Relaxed crystal structures

Au2InSn3 (Pn-3m), relaxed in r2SCAN:
{"group": "Pn-3m", "origin": 1, "cell": {"a": 6.684}, "sites": [["In", "2a", 0, 0, 0], ["Au", "4b", 0.25, 0.25, 0.25], ["Sn", "6d", 0, 0.5, 0.5]]}

Au4In3Sn3 (P-6m2), relaxed in r2SCAN:
{"group": "P-6m2", "cell": {"a": 4.532, "c": 13.267}, "sites": [["Sn", "1a", 0, 0, 0], ["Au", "2h", "1/3", "2/3", 0.106], ["In", "2i", "2/3", "1/3", 0.1784], ["Sn", "2h", "1/3", "2/3", 0.3196], ["Au", "2i", "2/3", "1/3", 0.3933], ["In", "1b", 0, 0, 0.5]]}

PdAuSn8 (C222), relaxed in r2SCAN:
{"group": "C222", "cell": {"a": 6.526, "b": 11.707, "c": 6.49}, "sites": [["Au", "2a", 0, 0, 0], ["Pd", "2c", 0.5, 0, 0.5], ["Sn", "8l", 0.3385, 0.1291, 0.1714], ["Sn", "8l", 0.1732, 0.8732, 0.3402]]}

Au3In2Sn4 (I-4m2), relaxed in r2SCAN:
{"group": "I-4m2", "cell": {"a": 4.714, "c": 19.992}, "sites": [["Sn", "2a", 0, 0, 0], ["Sn", "2b", 0, 0, 0.5], ["Sn", "4e", 0, 0, 0.1681], ["In", "4e", 0, 0, 0.3328], ["Au", "2d", 0, 0.5, 0.75], ["Au", "4f", 0, 0.5, 0.085]]}

Au3In2Sn4 (Imm2), relaxed in r2SCAN:
{"group": "Imm2", "cell": {"a": 4.722, "b": 14.19, "c": 6.632}, "sites": [["Sn", "2a", 0, 0, 0], ["In", "4d", 0, 0.3342, -0.0001], ["Sn", "2a", 0, 0, 0.4996], ["Sn", "4d", 0, 0.3304, 0.4992], ["Au", "2b", 0, 0.5, 0.2511], ["Au", "4d", 0, 0.1671, 0.2488]]}

Au3In2Sn4 (P3m1), relaxed in r2SCAN:
{"group": "P3m1", "cell": {"a": 4.698, "c": 11.605}, "sites": [["Sn", "1a", 0, 0, 0], ["In", "1c", "2/3", "1/3", 0.3327], ["In", "1b", "1/3", "2/3", 0.6641], ["Au", "1a", 0, 0, 0.2519], ["Au", "1c", "2/3", "1/3", 0.5801], ["Au", "1b", "1/3", "2/3", 0.9132], ["Sn", "1a", 0, 0, 0.4985], ["Sn", "1c", "2/3", "1/3", 0.8265], ["Sn", "1b", "1/3", "2/3", 0.1691]]}

Au4In3Sn5 (P-43m), relaxed in r2SCAN:
{"group": "P-43m", "cell": {"a": 6.666}, "sites": [["Sn", "1a", 0, 0, 0], ["In", "3c", 0, 0.5, 0.5], ["Sn", "1b", 0.5, 0.5, 0.5], ["Sn", "3d", 0.5, 0, 0], ["Au", "4e", 0.2512, 0.2512, 0.2512]]}

Au4In3Sn5 (P-4m2), relaxed in r2SCAN:
{"group": "P-4m2", "cell": {"a": 4.703, "c": 13.387}, "sites": [["Sn", "1a", 0, 0, 0], ["Sn", "1b", 0.5, 0.5, 0], ["Sn", "1c", 0.5, 0.5, 0.5], ["In", "1d", 0, 0, 0.5], ["Sn", "2e", 0, 0, 0.2526], ["In", "2f", 0.5, 0.5, 0.2509], ["Au", "2g", 0, 0.5, 0.1277], ["Au", "2g", 0, 0.5, 0.6238]]}

Au4In3Sn5 (P21), relaxed in r2SCAN:
{"group": "P2_1", "cell": {"a": 6.691, "b": 7.202, "c": 12.22, "beta": 90.39}, "sites": [["Au", "2a", 0.0222, 0.8965, 0.8687], ["Au", "2a", 0.9822, 0.0879, 0.6315], ["Au", "2a", 0.4742, 0.392, 0.8685], ["Au", "2a", 0.5155, 0.5835, 0.6281], ["In", "2a", 0.8505, 0.2436, 0.828], ["In", "2a", 0.1435, 0.7365, 0.6726], ["In", "2a", 0.6511, 0.7374, 0.8262], ["Sn", "2a", 0.3548, 0.2363, 0.6716], ["Sn", "2a", 0.1019, 0.5329, 0.9286], ["Sn", "2a", 0.8927, 0.4492, 0.5725], ["Sn", "2a", 0.4005, 0.025, 0.9276], ["Sn", "2a", 0.6107, 0.948, 0.5769]]}
